Relaxed structures from a DFT study of these cases, among others:
- the reaction GaCl* + F* + HCl(g) → GaCl2* + HF(g) at a top Ga atom (originally bonded to 6 F) on GaF3(01-12) at its sixfold site
- the reaction GaCl2* + F* → Ga vacancy + GaFCl2(g) at a top Ga atom (originally bonded to 6 F) on GaF3(01-12) at its sixfold site
- the reaction Ga* + 3 F* → Ga vacancy + GaF3(g) at a top Ga atom (originally bonded to 6 F) on GaF3(01-12) at its sixfold site
- the reaction Ga* + 3 F* + 2 HCl(g) → Ga vacancy + GaFCl2(g) + 2 HF(g) at a top Ga atom (originally bonded to 6 F) on GaF3(01-12) at its sixfold site
- the vacancy left by removing a top Ga atom (originally bonded to 6 F) and 3 F on GaF3(01-12) at its sixfold site
- the etch reaction GaF3(s) + 2 HCl(g) → GaFCl2(g) + 2 HF(g) of bulk GaF3 (R-3c)
- gaseous GaFCl2
- the reaction GaCl* + F* + SiCl4(g) → GaCl2* + SiFCl3(g) at a top Ga atom (originally bonded to 6 F) on GaF3(01-12) at its sixfold site

They can include metastable forms and reference structures, such as a clean host or a free molecule. Learned potentials proposed many of the starting structures, and made any amorphous part.

A slab (Cl2F142Ga48), relaxed in r2SCAN+rVV10 with the first 56 atoms held:
192
Lattice="14.2072 0 0 0.9766 14.1736 0 0 0 30" pbc="T T F"
F 6.819 0.623 6
F 13.922 0.623 6
F 3.511 4.167 6.001
F 10.614 4.166 6
F 7.306 7.71 6
F 14.411 7.71 6
F 3.999 11.253 6
F 11.103 11.253 6
F 2.131 0.551 7.268
F 9.235 0.551 7.268
F 4.355 1.89 7.332
F 11.459 1.89 7.331
F 5.927 4.095 7.269
F 13.031 4.095 7.268
F 1.047 5.433 7.332
F 8.151 5.433 7.331
F 2.62 7.638 7.269
F 9.723 7.638 7.268
F 4.843 8.977 7.332
F 11.947 8.977 7.331
F 6.415 11.182 7.269
F 13.519 11.181 7.269
F 1.536 12.52 7.332
F 8.639 12.52 7.331
Ga 0.254 0.226 7.605
Ga 7.357 0.226 7.605
Ga 4.05 3.77 7.606
Ga 11.153 3.77 7.605
Ga 0.742 7.313 7.606
Ga 7.846 7.313 7.605
Ga 4.538 10.857 7.606
Ga 11.642 10.857 7.605
Ga 3.792 0.278 8.02
Ga 10.896 0.278 8.02
Ga 0.484 3.821 8.02
Ga 7.588 3.821 8.02
Ga 4.28 7.365 8.02
Ga 11.384 7.365 8.02
Ga 0.973 10.908 8.02
Ga 8.076 10.908 8.02
F 7.137 2.047 8.249
F 14.241 2.047 8.249
F 2.252 3.317 8.225
F 9.355 3.317 8.225
F 3.829 5.591 8.25
F 10.933 5.591 8.249
F 6.048 6.86 8.226
F 13.151 6.86 8.225
F 7.626 9.134 8.249
F 14.729 9.134 8.25
F 2.74 10.403 8.226
F 9.844 10.403 8.225
F 4.318 12.678 8.249
F 11.421 12.678 8.249
F 6.536 13.947 8.225
F 13.639 13.947 8.225
F 11.679 3.447 9.463
F 4.559 3.452 9.48
F 1.267 6.987 9.464
F 8.369 6.981 9.461
F 12.163 10.532 9.461
F 5.037 10.56 9.488
F 1.752 14.085 9.467
F 8.854 14.078 9.467
F 3.429 0.868 9.72
F 10.522 0.881 9.71
F 7.215 4.421 9.711
F 14.323 4.432 9.707
F 3.906 7.925 9.716
F 11.018 7.965 9.711
F 7.714 11.512 9.709
F 14.804 11.528 9.7
F 1.493 9.335 10.849
F 10.053 11.512 10.849
F 5.768 0.88 10.876
F 12.87 0.898 10.86
F 8.121 2.235 10.876
F 1.014 2.252 10.868
F 2.471 4.436 10.895
F 9.568 4.428 10.853
F 4.813 5.766 10.905
F 11.922 5.786 10.868
F 6.256 7.953 10.893
F 13.372 7.982 10.862
F 8.621 9.318 10.858
F 2.952 11.544 10.898
F 5.301 12.868 10.909
F 12.399 12.877 10.873
Ga 0.468 0.475 11.219
Ga 7.571 0.458 11.223
Ga 11.37 4.011 11.214
Ga 8.074 7.547 11.207
Ga 0.967 7.561 11.213
Ga 11.852 11.098 11.211
Ga 4.27 3.996 11.25
Ga 4.751 11.095 11.281
Ga 4.026 0.46 11.499
Ga 11.13 0.475 11.479
Ga 0.715 4.025 11.472
Ga 7.827 4.008 11.474
Ga 4.512 7.541 11.493
Ga 11.632 7.559 11.478
Ga 1.2 11.115 11.457
Ga 8.315 11.092 11.479
F 2.211 0.063 11.841
F 9.323 0.051 11.828
F 10.835 2.305 11.84
F 6.024 3.576 11.829
F 13.116 3.6 11.825
F 7.545 5.838 11.842
F 0.42 5.854 11.834
F 2.701 7.134 11.849
F 9.825 7.126 11.821
F 4.159 9.363 11.77
F 11.327 9.383 11.841
F 6.52 10.647 11.798
F 13.596 10.682 11.804
F 0.895 12.945 11.828
F 8.023 12.921 11.846
F 3.734 2.291 11.863
F 0.101 1.126 12.986
F 7.208 1.094 12.996
F 11.007 4.654 12.984
F 0.645 8.199 12.996
F 7.729 8.187 12.973
F 11.473 11.733 12.978
F 3.93 4.611 13.054
F 4.474 11.689 13.064
F 11.666 0.138 13.237
F 1.242 3.683 13.225
F 8.384 3.667 13.227
F 12.221 7.213 13.22
F 8.869 10.75 13.23
F 1.699 10.751 13.199
F 4.566 0.138 13.261
F 4.968 7.114 13.27
F 5.332 9.459 13.988
F 6.288 4.573 14.394
F 1.597 6.006 14.442
F 10.157 8.127 14.363
F 13.841 11.702 14.376
F 1.994 13.089 14.439
F 2.477 0.997 14.502
F 9.576 1.018 14.453
F 11.955 2.446 14.473
F 13.38 4.578 14.463
F 8.724 5.976 14.466
F 12.49 9.537 14.478
F 6.792 11.55 14.493
F 9.148 13.056 14.481
F 4.889 2.403 14.578
Ga 8.381 7.778 14.63
Ga 0.666 0.711 14.677
Ga 7.777 0.681 14.685
Ga 4.502 4.192 14.749
Ga 11.573 4.241 14.674
Ga 1.191 7.79 14.689
F 3.024 8.157 14.72
Ga 12.061 11.332 14.663
Ga 5.002 11.153 14.819
Ga 4.922 7.951 15.047
Ga 1.404 11.337 15.04
Ga 4.276 0.588 15.131
Ga 11.377 0.678 15.097
Ga 0.977 4.228 15.072
Ga 8.08 4.214 15.071
Ga 11.924 7.764 15.076
Ga 8.584 11.292 15.106
F 3.21 10.869 15.232
F 2.797 3.707 15.311
F 6.711 7.336 15.284
F 6.151 0.205 15.396
F 13.23 0.261 15.381
F 0.494 2.388 15.431
F 7.623 2.367 15.428
F 9.932 3.79 15.38
F 11.427 5.92 15.421
F 13.759 7.305 15.38
F 8.204 9.415 15.443
F 0.952 9.468 15.404
F 10.44 10.857 15.372
F 11.902 13 15.437
F 4.833 12.908 15.453
Cl 4.354 5.962 16.185
F 3.922 1.143 16.742
F 11.014 1.251 16.699
F 0.688 4.844 16.675
F 7.686 4.804 16.661
F 11.511 8.314 16.674
Cl 5.177 9.522 16.706
F 8.261 11.84 16.727
F 1.031 11.866 16.658

A slab (Cl2F142Ga48), relaxed in r2SCAN+rVV10 with the first 56 atoms held:
192
Lattice="14.2072 0 0 0.9766 14.1736 0 0 0 30" pbc="T T F"
F 6.819 0.623 6
F 13.922 0.623 6
F 3.511 4.167 6.001
F 10.614 4.166 6
F 7.306 7.71 6
F 14.411 7.71 6
F 3.999 11.253 6
F 11.103 11.253 6
F 2.131 0.551 7.268
F 9.235 0.551 7.268
F 4.355 1.89 7.332
F 11.459 1.89 7.331
F 5.927 4.095 7.269
F 13.031 4.095 7.268
F 1.047 5.433 7.332
F 8.151 5.433 7.331
F 2.62 7.638 7.269
F 9.723 7.638 7.268
F 4.843 8.977 7.332
F 11.947 8.977 7.331
F 6.415 11.182 7.269
F 13.519 11.181 7.269
F 1.536 12.52 7.332
F 8.639 12.52 7.331
Ga 0.254 0.226 7.605
Ga 7.357 0.226 7.605
Ga 4.05 3.77 7.606
Ga 11.153 3.77 7.605
Ga 0.742 7.313 7.606
Ga 7.846 7.313 7.605
Ga 4.538 10.857 7.606
Ga 11.642 10.857 7.605
Ga 3.792 0.278 8.02
Ga 10.896 0.278 8.02
Ga 0.484 3.821 8.02
Ga 7.588 3.821 8.02
Ga 4.28 7.365 8.02
Ga 11.384 7.365 8.02
Ga 0.973 10.908 8.02
Ga 8.076 10.908 8.02
F 7.137 2.047 8.249
F 14.241 2.047 8.249
F 2.252 3.317 8.225
F 9.355 3.317 8.225
F 3.829 5.591 8.25
F 10.933 5.591 8.249
F 6.048 6.86 8.226
F 13.151 6.86 8.225
F 7.626 9.134 8.249
F 14.729 9.134 8.25
F 2.74 10.403 8.226
F 9.844 10.403 8.225
F 4.318 12.678 8.249
F 11.421 12.678 8.249
F 6.536 13.947 8.225
F 13.639 13.947 8.225
F 11.679 3.447 9.463
F 4.56 3.452 9.48
F 1.267 6.987 9.464
F 8.37 6.981 9.461
F 12.163 10.532 9.461
F 5.037 10.56 9.487
F 1.752 14.085 9.467
F 8.854 14.079 9.467
F 3.429 0.868 9.72
F 10.523 0.882 9.71
F 7.215 4.421 9.711
F 14.323 4.431 9.708
F 3.906 7.926 9.716
F 11.018 7.966 9.711
F 7.714 11.513 9.708
F 14.804 11.528 9.7
F 1.494 9.336 10.848
F 10.053 11.513 10.849
F 5.768 0.881 10.875
F 12.87 0.899 10.86
F 8.121 2.236 10.876
F 1.014 2.252 10.868
F 2.472 4.436 10.895
F 9.569 4.429 10.853
F 4.813 5.767 10.905
F 11.921 5.786 10.868
F 6.257 7.954 10.892
F 13.372 7.982 10.862
F 8.622 9.319 10.858
F 2.952 11.544 10.897
F 5.301 12.868 10.909
F 12.399 12.877 10.872
Ga 0.468 0.476 11.22
Ga 7.571 0.459 11.223
Ga 11.37 4.012 11.214
Ga 8.075 7.548 11.207
Ga 0.968 7.561 11.212
Ga 11.852 11.098 11.211
Ga 4.27 3.996 11.25
Ga 4.751 11.095 11.28
Ga 4.026 0.461 11.499
Ga 11.13 0.476 11.479
Ga 0.716 4.025 11.472
Ga 7.827 4.009 11.474
Ga 4.513 7.542 11.493
Ga 11.633 7.559 11.478
Ga 1.2 11.115 11.457
Ga 8.314 11.093 11.478
F 2.212 0.063 11.841
F 9.323 0.052 11.828
F 10.835 2.305 11.839
F 6.025 3.577 11.829
F 13.116 3.601 11.825
F 7.545 5.838 11.842
F 0.42 5.854 11.833
F 2.701 7.134 11.848
F 9.825 7.127 11.822
F 4.158 9.363 11.77
F 11.327 9.384 11.841
F 6.52 10.647 11.798
F 13.596 10.682 11.803
F 0.895 12.945 11.828
F 8.023 12.922 11.845
F 3.735 2.292 11.862
F 0.101 1.126 12.987
F 7.208 1.095 12.995
F 11.007 4.655 12.984
F 0.646 8.2 12.995
F 7.73 8.188 12.973
F 11.473 11.734 12.978
F 3.93 4.611 13.054
F 4.473 11.689 13.064
F 11.667 0.139 13.237
F 1.243 3.683 13.225
F 8.384 3.669 13.227
F 12.219 7.214 13.22
F 1.699 10.751 13.199
F 8.869 10.751 13.23
F 4.566 0.138 13.261
F 4.97 7.114 13.27
F 5.332 9.46 13.987
F 6.288 4.574 14.394
F 1.6 6.005 14.439
F 10.158 8.128 14.369
F 13.84 11.703 14.373
F 1.993 13.09 14.445
F 2.477 0.997 14.5
F 9.576 1.019 14.452
F 11.955 2.447 14.473
F 13.381 4.577 14.464
F 8.724 5.977 14.466
F 12.489 9.538 14.476
F 6.791 11.551 14.492
F 9.148 13.057 14.48
F 4.89 2.403 14.576
Ga 8.381 7.78 14.63
Ga 0.666 0.712 14.678
Ga 7.777 0.682 14.684
Ga 4.502 4.192 14.749
Ga 11.574 4.242 14.674
Ga 1.194 7.789 14.686
F 3.025 8.157 14.717
Ga 12.061 11.333 14.662
Ga 5.001 11.154 14.819
Ga 4.923 7.952 15.046
Ga 1.402 11.336 15.041
Ga 4.276 0.589 15.13
Ga 11.376 0.679 15.096
Ga 0.979 4.229 15.072
Ga 8.08 4.215 15.07
Ga 11.927 7.765 15.076
Ga 8.583 11.293 15.106
F 3.209 10.871 15.234
F 2.799 3.706 15.312
F 6.711 7.337 15.285
F 6.151 0.206 15.395
F 13.229 0.262 15.381
F 0.496 2.388 15.432
F 7.623 2.368 15.427
F 9.932 3.791 15.38
F 11.428 5.922 15.421
F 13.761 7.303 15.376
F 8.204 9.417 15.442
F 0.953 9.466 15.402
F 10.44 10.858 15.372
F 11.903 13.001 15.437
F 4.833 12.909 15.452
Cl 4.353 5.963 16.183
F 3.922 1.146 16.741
F 11.012 1.252 16.698
F 0.692 4.847 16.674
F 7.685 4.802 16.661
F 11.526 8.318 16.677
Cl 5.176 9.524 16.705
F 8.259 11.842 16.725
F 1.02 11.857 16.659

A slab (Cl2F142Ga48), relaxed in r2SCAN+rVV10 with the first 56 atoms held:
192
Lattice="14.2072 0 0 0.9766 14.1736 0 0 0 30" pbc="T T F"
F 6.819 0.623 6
F 13.922 0.623 6
F 3.511 4.167 6.001
F 10.614 4.166 6
F 7.306 7.71 6
F 14.411 7.71 6
F 3.999 11.253 6
F 11.103 11.253 6
F 2.131 0.551 7.268
F 9.235 0.551 7.268
F 4.355 1.89 7.332
F 11.459 1.89 7.331
F 5.927 4.095 7.269
F 13.031 4.095 7.268
F 1.047 5.433 7.332
F 8.151 5.433 7.331
F 2.62 7.638 7.269
F 9.723 7.638 7.268
F 4.843 8.977 7.332
F 11.947 8.977 7.331
F 6.415 11.182 7.269
F 13.519 11.181 7.269
F 1.536 12.52 7.332
F 8.639 12.52 7.331
Ga 0.254 0.226 7.605
Ga 7.357 0.226 7.605
Ga 4.05 3.77 7.606
Ga 11.153 3.77 7.605
Ga 0.742 7.313 7.606
Ga 7.846 7.313 7.605
Ga 4.538 10.857 7.606
Ga 11.642 10.857 7.605
Ga 3.792 0.278 8.02
Ga 10.896 0.278 8.02
Ga 0.484 3.821 8.02
Ga 7.588 3.821 8.02
Ga 4.28 7.365 8.02
Ga 11.384 7.365 8.02
Ga 0.973 10.908 8.02
Ga 8.076 10.908 8.02
F 7.137 2.047 8.249
F 14.241 2.047 8.249
F 2.252 3.317 8.225
F 9.355 3.317 8.225
F 3.829 5.591 8.25
F 10.933 5.591 8.249
F 6.048 6.86 8.226
F 13.151 6.86 8.225
F 7.626 9.134 8.249
F 14.729 9.134 8.25
F 2.74 10.403 8.226
F 9.844 10.403 8.225
F 4.318 12.678 8.249
F 11.421 12.678 8.249
F 6.536 13.947 8.225
F 13.639 13.947 8.225
F 4.59 3.431 9.451
F 11.672 3.451 9.467
F 1.236 7.018 9.49
F 8.36 7.003 9.486
F 5.063 10.531 9.461
F 12.158 10.536 9.466
F 1.752 14.075 9.461
F 8.854 14.074 9.463
F 3.415 0.874 9.709
F 10.518 0.882 9.708
F 7.223 4.42 9.714
F 14.314 4.419 9.706
F 3.937 7.976 9.709
F 11.02 7.956 9.719
F 7.695 11.501 9.711
F 14.802 11.503 9.709
F 2.472 4.411 10.829
F 10.043 11.516 10.846
F 5.764 0.879 10.857
F 12.867 0.895 10.851
F 1.02 2.239 10.857
F 8.121 2.24 10.867
F 9.57 4.431 10.874
F 4.848 5.774 10.862
F 11.917 5.792 10.888
F 6.274 7.971 10.897
F 13.364 7.984 10.906
F 1.507 9.324 10.925
F 8.597 9.32 10.92
F 2.949 11.511 10.851
F 5.289 12.861 10.877
F 12.394 12.878 10.873
Ga 0.464 0.472 11.21
Ga 7.571 0.467 11.212
Ga 4.275 4.001 11.189
Ga 11.379 4.014 11.222
Ga 4.746 11.085 11.212
Ga 11.847 11.1 11.218
Ga 0.959 7.549 11.286
Ga 8.069 7.543 11.26
Ga 4.02 0.462 11.475
Ga 11.128 0.478 11.477
Ga 0.728 4.011 11.467
Ga 7.83 4.008 11.483
Ga 4.523 7.542 11.477
Ga 11.625 7.566 11.5
Ga 1.197 11.107 11.475
Ga 8.303 11.107 11.477
F 2.21 0.051 11.826
F 9.317 0.054 11.824
F 3.74 2.291 11.827
F 10.833 2.305 11.839
F 6.02 3.587 11.828
F 13.124 3.583 11.822
F 0.416 5.82 11.836
F 2.732 7.058 11.755
F 4.242 9.373 11.84
F 11.31 9.394 11.844
F 6.495 10.684 11.829
F 13.593 10.689 11.824
F 0.899 12.943 11.82
F 8.007 12.936 11.833
F 7.532 5.831 11.856
F 9.816 7.142 11.857
F 3.913 4.629 12.948
F 0.101 1.127 12.975
F 7.199 1.111 12.978
F 11.019 4.654 12.993
F 4.367 11.695 12.998
F 11.456 11.746 12.979
F 0.621 8.104 13.066
F 7.694 8.142 13.075
F 4.545 0.079 13.227
F 11.672 0.142 13.231
F 1.287 3.668 13.215
F 8.352 3.656 13.246
F 5.116 7.232 13.245
F 1.751 10.837 13.22
F 8.841 10.784 13.229
F 12.144 7.236 13.267
F 2.977 8.275 13.995
F 9.585 1.037 14.428
F 4.897 2.376 14.37
F 13.419 4.589 14.431
F 1.62 5.996 14.427
F 6.705 11.601 14.436
F 13.821 11.74 14.376
F 9.145 13.078 14.428
F 2.486 1.036 14.456
F 11.994 2.453 14.461
F 6.278 4.523 14.544
F 8.592 5.963 14.481
F 12.42 9.558 14.492
F 2.03 13.122 14.461
Ga 4.478 4.145 14.615
F 10.072 8.055 14.578
Ga 0.672 0.746 14.671
Ga 7.787 0.695 14.66
Ga 11.622 4.252 14.674
Ga 4.903 11.351 14.703
Ga 12.04 11.355 14.671
Ga 1.306 7.814 14.824
Ga 8.268 7.775 14.78
F 5.212 9.51 14.77
Ga 4.473 7.733 15.021
Ga 4.289 0.666 15.075
Ga 11.387 0.699 15.086
Ga 8.113 4.184 15.115
Ga 1.019 4.266 15.062
Ga 11.945 7.767 15.132
Ga 8.548 11.347 15.074
Ga 1.39 11.386 15.06
F 6.142 0.216 15.338
F 2.851 3.703 15.336
F 9.971 3.781 15.347
F 4.217 5.842 15.278
F 0.903 9.573 15.307
F 13.241 0.278 15.373
F 0.524 2.413 15.425
F 13.795 7.347 15.395
F 8.13 9.521 15.407
F 3.248 10.95 15.406
F 10.401 10.918 15.386
F 11.89 13.03 15.438
F 7.632 2.344 15.457
F 11.473 5.906 15.466
F 4.795 13.016 15.474
Cl 6.499 7.318 16.142
F 3.987 1.302 16.666
F 11.015 1.28 16.683
F 0.697 4.825 16.678
Cl 2.892 7.872 16.693
F 11.603 8.328 16.743
F 1.015 11.945 16.668
F 8.157 11.949 16.661
F 7.838 4.7 16.756

A slab (Cl2F142Ga48), relaxed in r2SCAN+rVV10 with the first 56 atoms held:
192
Lattice="14.2072 0 0 0.9766 14.1736 0 0 0 30" pbc="T T F"
F 6.819 0.623 6
F 13.922 0.623 6
F 3.511 4.167 6.001
F 10.614 4.166 6
F 7.306 7.71 6
F 14.411 7.71 6
F 3.999 11.253 6
F 11.103 11.253 6
F 2.131 0.551 7.268
F 9.235 0.551 7.268
F 4.355 1.89 7.332
F 11.459 1.89 7.331
F 5.927 4.095 7.269
F 13.031 4.095 7.268
F 1.047 5.433 7.332
F 8.151 5.433 7.331
F 2.62 7.638 7.269
F 9.723 7.638 7.268
F 4.843 8.977 7.332
F 11.947 8.977 7.331
F 6.415 11.182 7.269
F 13.519 11.181 7.269
F 1.536 12.52 7.332
F 8.639 12.52 7.331
Ga 0.254 0.226 7.605
Ga 7.357 0.226 7.605
Ga 4.05 3.77 7.606
Ga 11.153 3.77 7.605
Ga 0.742 7.313 7.606
Ga 7.846 7.313 7.605
Ga 4.538 10.857 7.606
Ga 11.642 10.857 7.605
Ga 3.792 0.278 8.02
Ga 10.896 0.278 8.02
Ga 0.484 3.821 8.02
Ga 7.588 3.821 8.02
Ga 4.28 7.365 8.02
Ga 11.384 7.365 8.02
Ga 0.973 10.908 8.02
Ga 8.076 10.908 8.02
F 7.137 2.047 8.249
F 14.241 2.047 8.249
F 2.252 3.317 8.225
F 9.355 3.317 8.225
F 3.829 5.591 8.25
F 10.933 5.591 8.249
F 6.048 6.86 8.226
F 13.151 6.86 8.225
F 7.626 9.134 8.249
F 14.729 9.134 8.25
F 2.74 10.403 8.226
F 9.844 10.403 8.225
F 4.318 12.678 8.249
F 11.421 12.678 8.249
F 6.536 13.947 8.225
F 13.639 13.947 8.225
F 8.867 14.049 9.448
F 4.545 3.459 9.47
F 11.68 3.455 9.473
F 1.233 7.023 9.496
F 8.367 7.011 9.482
F 5.062 10.529 9.46
F 12.156 10.534 9.468
F 1.748 14.079 9.466
F 3.409 0.865 9.708
F 10.528 0.877 9.713
F 14.322 4.412 9.714
F 7.227 4.466 9.684
F 3.941 7.961 9.715
F 11.02 7.952 9.722
F 7.693 11.491 9.714
F 14.799 11.503 9.71
F 5.77 0.849 10.833
F 8.155 2.215 10.8
F 9.585 4.422 10.842
F 2.944 11.516 10.849
F 12.872 0.897 10.866
F 1.02 2.245 10.877
F 2.467 4.422 10.886
F 4.855 5.767 10.928
F 11.916 5.789 10.909
F 6.278 7.963 10.912
F 13.357 7.986 10.911
F 1.501 9.328 10.936
F 8.59 9.31 10.943
F 10.039 11.505 10.85
F 5.291 12.854 10.875
F 12.395 12.875 10.88
Ga 0.471 0.475 11.218
Ga 7.579 0.46 11.185
Ga 11.38 4.01 11.236
Ga 4.74 11.084 11.21
Ga 11.846 11.099 11.219
Ga 4.268 3.989 11.255
Ga 8.071 7.531 11.26
Ga 0.954 7.551 11.293
Ga 7.829 3.983 11.415
Ga 4.024 0.455 11.469
Ga 11.134 0.475 11.486
Ga 0.723 4.017 11.488
Ga 4.518 7.542 11.488
Ga 11.623 7.564 11.504
Ga 1.194 11.113 11.477
Ga 8.297 11.102 11.48
F 6.042 3.463 11.674
F 2.213 0.034 11.828
F 9.321 0.049 11.823
F 3.721 2.261 11.833
F 10.836 2.302 11.846
F 13.119 3.591 11.847
F 7.585 5.807 11.831
F 14.607 5.828 11.844
F 2.724 7.069 11.773
F 4.228 9.381 11.828
F 6.488 10.683 11.835
F 13.59 10.69 11.829
F 0.895 12.948 11.826
F 8.016 12.932 11.83
F 9.817 7.144 11.866
F 11.31 9.393 11.85
F 7.215 1.12 12.948
F 0.111 1.136 12.989
F 3.951 4.532 13.025
F 10.999 4.655 13.02
F 4.361 11.708 12.997
F 11.448 11.745 12.981
F 8.436 3.588 13.143
F 0.587 8.115 13.069
F 7.683 8.077 13.113
F 4.58 0.089 13.219
F 11.677 0.141 13.245
F 8.823 10.751 13.232
F 1.751 10.858 13.228
F 1.24 3.682 13.257
F 12.113 7.23 13.287
F 5.109 7.322 13.262
F 6.339 4.715 13.809
F 2.933 8.327 14
F 9.589 0.985 14.44
F 2.523 1.062 14.423
F 5.03 2.402 14.365
F 1.588 6.02 14.421
F 6.702 11.614 14.443
F 13.813 11.743 14.363
F 9.158 13.045 14.357
F 11.825 2.47 14.504
F 12.396 9.548 14.492
F 2.032 13.148 14.486
Ga 7.797 0.652 14.614
F 13.348 4.502 14.624
F 10.002 7.986 14.587
Ga 0.707 0.776 14.678
Ga 4.73 4.202 14.74
Ga 11.5 4.26 14.738
Ga 12.037 11.347 14.668
Ga 4.892 11.401 14.708
F 8.429 5.93 14.812
Ga 1.266 7.827 14.827
Ga 8.198 7.809 14.843
F 5.19 9.553 14.787
Ga 7.817 4.141 14.878
Ga 4.326 0.729 15.046
Ga 4.426 7.795 15.02
Ga 11.386 0.676 15.113
Ga 1.1 4.269 15.098
Ga 11.904 7.764 15.137
Ga 1.38 11.402 15.062
Ga 8.549 11.361 15.066
F 4.285 5.927 15.235
F 6.175 0.207 15.333
F 2.984 3.777 15.324
F 0.877 9.591 15.31
F 13.251 0.339 15.371
F 7.678 2.329 15.394
F 9.724 3.906 15.375
F 13.753 7.361 15.414
F 8.129 9.556 15.448
F 10.397 10.912 15.384
F 3.24 10.993 15.424
F 0.617 2.414 15.489
F 11.393 5.915 15.515
F 11.902 13.01 15.463
F 4.805 13.068 15.464
F 6.263 4.22 16.051
Cl 6.457 7.441 16.252
F 8.185 12.003 16.645
F 11 1.249 16.713
F 4.039 1.335 16.65
F 0.826 4.86 16.711
Cl 2.848 7.879 16.695
F 11.53 8.339 16.737
F 0.979 11.959 16.665
